Relaxed structures from a DFT study of interstitial H in amorphous In-Ga-Zn oxide (In:Ga:Zn = 2:3:1)

They can include metastable forms and reference structures, such as a clean host or a free molecule. Learned potentials proposed many of the starting structures, and made any amorphous part.

A periodic cell (Ga36HIn24O102Zn12, charge -1), relaxed in HSE06:
175
Lattice="13.0351 0 0 0 13.0351 0 0 0 13.0351" pbc="T T T"
Ga 1.693 1.056 0.034
O 4.202 7.304 0.025
O 0.771 7.774 0.144
O 3.521 0.891 0.34
Ga 5.519 3.422 0.278
Ga 0.185 5.985 0.303
O 6.842 4.682 0.395
O 11.479 6.786 0.364
O 5.349 10.02 0.354
Ga 3.526 5.653 0.543
O 8.456 10.266 0.751
O 8.397 0.126 0.877
O 12.552 4.255 0.913
In 6.769 11.522 0.918
Zn 9.825 6.634 1.33
O 8.082 7.532 1.269
Ga 4.312 8.746 1.315
In 0.313 11.012 1.291
O 9.581 4.733 1.407
O 1.86 5.598 1.394
O 11.896 9.5 1.414
Ga 12.061 1.195 1.458
O 0.796 1.709 1.526
In 9.921 11.708 1.565
O 11.841 12.454 1.794
O 5.435 2.591 1.941
Ga 4.366 1.073 1.963
O 4.631 5.362 1.965
In 6.517 6.243 1.976
O 5.843 12.982 2.037
Zn 7.275 1.344 2.094
In 1.163 3.677 2.157
O 5.728 8.162 2.453
O 2.938 8.631 2.549
O 11.057 2.156 2.668
In 11.053 4.227 2.723
In 8.331 9.092 2.766
O 2.836 2.88 3.044
In 1.542 7.178 3.031
In 11.956 8.185 3.03
O 7.222 10.908 3.035
O 9.991 7.462 3.123
O 10.024 10.302 3.091
Zn 4.445 3.961 3.212
O 1.109 11.151 3.194
O 8.151 2.425 3.361
O 9.438 12.889 3.445
O 3.719 0.289 3.488
O 12.948 4.515 3.591
O 7.381 5.605 3.703
Ga 9.717 1.6 3.835
Zn 5.321 12.081 3.854
In 2.667 10.065 4.1
Ga 2.685 1.522 4.31
Zn 5.659 8.72 4.345
Ga 8.12 11.956 4.262
Zn 7.235 3.786 4.441
O 4.625 10.391 4.38
O 2.249 5.838 4.538
O 0.955 0.962 4.563
O 10.133 4.721 4.562
Ga 10.811 10.749 4.68
Ga 0.58 12.214 4.654
In 8.901 6.514 4.755
O 7.689 8.663 4.792
O 11.913 9.268 4.823
O 5.301 3.727 4.859
O 6.738 12.916 4.971
Ga 0.624 5.173 5.146
O 11.862 12.149 5.168
O 1.999 8.454 5.262
O 10.327 1.924 5.543
H 10.878 8.153 5.648
O 9.16 11.047 5.554
O 5.155 7.404 5.726
O 1.873 11.337 5.722
O 2.917 2.201 5.996
O 10.316 7.455 6.027
Ga 9.895 3.653 6.063
O 12.933 6.566 6.148
Zn 0.737 2 6.219
O 8.065 3.739 6.232
In 3.196 6.95 6.166
Ga 4.222 3.51 6.264
Ga 8.032 9.752 6.275
O 0.546 3.891 6.427
In 0.248 8.743 6.356
Zn 11.1 0.39 6.539
O 8.058 6.705 6.731
O 6.55 10.771 6.732
Ga 6.298 12.655 6.752
O 4.471 12.829 6.865
O 3.348 4.955 7.063
Ga 6.292 6.997 7.113
Ga 3.096 11.586 7.052
O 12.696 0.983 7.403
O 10.865 4.452 7.451
O 12.004 9.876 7.524
Ga 12.023 5.922 7.602
O 5.024 2.752 7.733
Ga 9.426 7.501 7.74
O 7.135 0.873 7.781
O 8.981 9.365 7.833
In 7.057 3.22 7.921
O 3.672 10.024 7.868
O 9.965 12.621 7.92
In 1.692 4.19 8.145
O 5.959 5.498 8.129
Zn 10.449 10.798 8.111
O 1.13 8.37 8.213
Ga 5.484 10.13 8.18
In 3.715 1.267 8.336
O 3.584 7.243 8.264
O 6.288 8.496 8.277
O 2.474 12.586 8.46
Ga 8.73 0.657 8.644
O 9.135 2.429 8.583
O 11.018 7.068 8.612
O 1.826 2.215 8.666
O 0.302 5.509 8.886
Ga 4.272 5.638 8.936
Ga 0.296 1.258 9.07
Ga 2.761 8.719 9.129
O 5.938 11.586 9.183
In 10.66 3.502 9.299
In 12.708 9.306 9.397
O 8.629 7.117 9.476
Zn 7.665 8.851 9.578
O 2.994 4.513 9.777
O 7.122 3.82 9.894
O 12.195 2.353 10.014
O 11.349 10.804 9.997
O 1.65 10.117 10.148
Ga 2.124 11.889 10.097
O 0.579 12.905 10.238
In 7.145 5.85 10.332
Ga 0.741 6.462 10.411
O 8.206 0.375 10.487
O 3.969 1.704 10.458
O 5.059 6.066 10.589
O 4.303 9.268 10.587
Ga 7.037 11.881 10.562
In 10.417 6.704 10.748
O 2.159 7.631 10.698
O 12.391 7.707 10.795
O 8.056 10.345 10.791
O 11.051 4.691 10.882
Zn 7.285 2.314 10.999
Ga 3.051 3.229 11.095
Zn 9.921 10.471 11.229
Ga 4.878 7.701 11.348
O 6.73 7.911 11.303
O 3.506 12.117 11.276
In 12.361 11.989 11.541
O 0.713 5.201 11.738
Ga 4.64 0.596 11.822
O 8.712 5.892 11.822
O 1.526 2.472 11.889
In 12.524 3.388 11.88
O 10.149 8.615 11.915
Ga 1.622 8.95 11.981
Ga 4.193 10.552 11.987
O 5.958 12.223 12.028
O 8.822 2.78 12.116
O 13.013 10.056 12.217
In 9.553 0.899 12.345
O 5.929 1.937 12.301
O 10.445 12.014 12.358
O 3.883 4.077 12.617
In 8.123 8.625 12.551
O 11.522 1.621 12.756
Ga 11.986 8.518 12.814
Ga 8.646 4.412 12.917
O 0.875 12.476 12.926
O 2.826 9.823 13.032

A periodic cell (Ga36In24O102Zn12), relaxed in r2SCAN:
174
Lattice="13.0351 0 0 0 13.0351 0 0 0 13.0351" pbc="T T T"
O 4.326 7.281 0.005
Ga 1.656 1.077 0.082
O 0.812 7.906 0.249
O 5.601 9.934 0.233
Ga 5.539 3.36 0.259
O 3.497 0.907 0.354
O 6.79 4.691 0.465
Ga 3.585 5.656 0.503
Ga 0.259 6.111 0.476
O 11.583 7.036 0.837
O 8.47 0.041 0.858
O 8.465 10.238 0.871
In 6.827 11.607 0.868
O 12.546 4.376 1.003
Ga 4.407 8.822 1.182
O 9.613 4.605 1.332
Zn 9.767 6.495 1.283
O 11.623 9.767 1.277
In 0.265 11.104 1.275
O 8.145 7.526 1.376
O 1.941 5.65 1.462
Ga 12.003 1.258 1.568
O 0.768 1.709 1.59
In 9.992 11.5 1.735
O 11.791 12.501 1.836
O 5.878 0.042 1.976
Ga 4.377 1.12 1.969
O 5.314 2.717 1.969
In 6.545 6.217 2.081
Zn 7.456 1.189 2.18
In 1.117 3.685 2.208
O 4.45 5.632 2.22
O 3.038 8.647 2.428
O 5.803 8.239 2.506
O 11.146 2.268 2.838
In 11.365 8.38 2.816
In 7.906 9.151 2.827
In 11.037 4.415 2.854
O 2.776 2.919 3.14
O 7.181 11.096 3.072
O 1.222 11.286 3.076
O 10.334 6.662 3.238
In 2.734 6.798 3.167
Zn 4.421 3.953 3.269
O 8.156 2.387 3.406
O 9.921 9.912 3.362
O 9.424 12.904 3.4
O 3.783 0.334 3.516
O 13.011 4.786 3.576
O 7.444 5.535 3.767
Ga 9.772 1.634 3.909
Zn 5.366 12.105 3.864
In 2.609 10.039 4.013
O 12.388 9.316 4.315
Ga 2.683 1.504 4.355
O 4.559 10.437 4.388
Ga 8.178 12.017 4.373
Zn 7.217 3.705 4.491
Zn 5.523 8.77 4.51
O 0.964 0.904 4.616
Ga 0.534 12.161 4.604
O 10.136 4.335 4.744
O 2.487 5.535 4.728
O 5.278 3.757 4.931
In 9.076 6.17 4.939
O 7.493 8.762 4.855
O 2.076 8.248 5.021
O 6.747 12.95 5.036
Ga 10.932 10.437 5.057
O 11.813 12.082 5.083
Ga 0.703 5.116 5.191
O 9.15 11.054 5.644
O 10.179 1.708 5.698
O 1.783 11.193 5.695
O 5.026 7.351 5.752
O 2.883 2.191 6.06
In 0.2 8.667 6.096
Zn 0.708 1.935 6.261
Ga 4.145 3.553 6.309
O 8.022 3.789 6.294
O 0.211 6.526 6.287
O 10.552 6.935 6.288
Ga 7.945 9.786 6.317
Ga 9.851 3.418 6.357
O 0.496 3.819 6.432
In 3.076 6.937 6.355
Zn 11.114 0.218 6.549
O 8 6.83 6.658
O 11.541 9.817 6.78
O 6.469 10.781 6.807
Ga 6.234 12.658 6.797
O 4.405 12.834 6.806
Ga 3.056 11.552 6.981
Ga 6.246 6.992 7.096
O 3.284 4.941 7.239
O 12.635 0.957 7.442
Ga 11.844 6.06 7.476
O 10.853 4.452 7.613
Ga 9.447 7.492 7.69
O 7.096 0.886 7.82
O 4.941 2.777 7.785
O 3.631 10.007 7.843
In 6.967 3.198 7.923
O 8.907 9.323 7.863
O 1.036 8.698 8.026
Zn 10.371 10.716 8.049
O 9.997 12.568 8.029
In 1.509 4.235 8.225
O 5.913 5.514 8.166
In 3.605 1.279 8.29
O 6.231 8.458 8.308
Ga 5.426 10.102 8.274
O 9.222 2.43 8.418
O 3.45 7.265 8.377
O 2.414 12.567 8.386
Ga 8.742 0.665 8.601
O 1.739 2.254 8.733
O 11.134 7.386 8.72
O 0.175 5.636 8.933
Ga 4.183 5.617 8.978
Ga 0.202 1.295 9.111
Ga 2.668 8.813 9.126
O 5.851 11.613 9.218
In 12.514 8.971 9.307
O 8.666 6.998 9.394
In 10.585 3.516 9.455
Zn 7.677 8.79 9.557
O 11.37 10.587 9.834
O 7.176 3.761 9.898
O 2.826 4.607 9.89
Ga 2.123 11.889 10.045
O 12.134 2.349 10.14
O 1.683 10.118 10.198
O 0.573 12.9 10.194
In 7.119 5.806 10.283
O 8.188 0.387 10.457
O 3.908 1.754 10.458
Ga 0.753 6.402 10.515
O 4.395 9.293 10.504
Ga 7.046 11.89 10.521
O 5.024 6.03 10.612
In 10.359 6.714 10.748
O 2.099 7.677 10.692
O 8.037 10.329 10.789
Zn 7.267 2.214 10.969
O 11.04 4.737 11.015
O 12.37 7.638 11.003
Ga 2.975 3.249 11.116
Zn 9.922 10.426 11.14
O 6.786 7.872 11.249
O 3.494 12.139 11.232
Ga 4.919 7.712 11.284
In 12.392 11.914 11.439
Ga 4.565 0.614 11.799
O 0.741 5.251 11.912
O 8.658 5.878 11.851
O 10.114 8.586 11.938
Ga 4.384 10.618 11.873
O 1.483 2.519 11.97
In 12.5 3.442 12.015
Ga 1.689 9.023 12.003
O 5.9 12.182 11.988
O 8.808 2.738 12.054
O 10.483 11.982 12.191
O 5.928 1.877 12.302
O 0.046 10.086 12.253
In 9.616 0.864 12.353
In 8.067 8.645 12.612
O 3.902 4.076 12.653
Ga 11.998 8.575 12.793
O 11.481 1.711 12.881
Ga 8.604 4.35 12.895
O 0.848 12.512 12.885
O 3.06 9.813 12.967
